Relaxed point defects in ZrNbC2 (R-3m)

Each is one defect in a periodic cell, named by the atoms that it adds and removes. Nearby atoms may have rearranged, and its site needn't be the most stable one. Unless it was free, the lattice is the bulk crystal's, which may come from another functional.

P in place of one C atom (C29Nb15PZr15), relaxed in r2SCAN:
60
Lattice="-4.8603 8.4183 0 8.1005 -0.9354 -5.3127 -8.1005 -0.9354 -5.3127" pbc="T T T"
Zr -4.861 6.547 -10.605
C 0.005 1.895 -9.267
C -1.597 4.67 -9.268
C -1.631 -0.925 -9.243
C 1.633 -0.927 -9.243
C -3.24 1.87 -9.237
C -4.859 4.66 -9.246
Nb -3.247 -0.003 -7.985
Nb -0.006 0.173 -8.032
Nb -4.866 2.803 -7.985
Nb -1.626 2.801 -7.97
Nb -6.622 5.526 -8.033
Nb -3.098 5.518 -8.033
Nb 1.627 2.827 -7.945
Nb 0.021 5.606 -7.949
C -4.862 0.934 -6.698
C -1.616 0.95 -6.699
C 1.616 0.949 -6.699
C -6.481 3.734 -6.712
C -3.237 3.732 -6.707
C 0.006 3.744 -6.704
C -8.106 6.55 -6.712
P -4.859 6.549 -6.727
C -1.614 6.537 -6.703
Zr -4.866 -0.937 -5.331
Zr 4.865 -0.932 -5.331
Zr -6.484 1.868 -5.333
Zr -3.237 1.873 -5.325
Zr 0.003 1.881 -5.304
Zr 3.244 1.881 -5.32
Zr -8.103 4.675 -5.311
Zr -1.617 4.669 -5.306
Zr 1.621 4.668 -5.315
Zr -1.695 -0.886 -5.226
Zr 1.697 -0.887 -5.227
Zr -4.857 4.589 -5.225
C -3.262 0.012 -3.906
C 0 0.005 -3.912
C 3.261 0.017 -3.906
C -4.859 2.781 -3.906
C -1.628 2.796 -3.922
C 1.622 2.801 -3.921
C -6.476 5.617 -3.92
C -3.243 5.611 -3.919
C -0.026 5.598 -3.949
Nb -4.858 0.935 -2.663
Nb -0.01 3.723 -2.66
Nb 1.616 0.949 -2.649
Nb -1.611 0.957 -2.646
Nb -3.226 3.735 -2.644
Nb -4.861 6.549 -2.638
Nb -1.639 6.532 -2.644
C -3.238 1.87 -1.384
C 0 1.867 -1.383
C -4.861 4.679 -1.385
C -1.625 4.676 -1.392
C -6.478 7.482 -1.384
C -3.242 7.484 -1.384
Zr -1.628 2.81 -0.02
Zr -3.245 5.6 -0.015
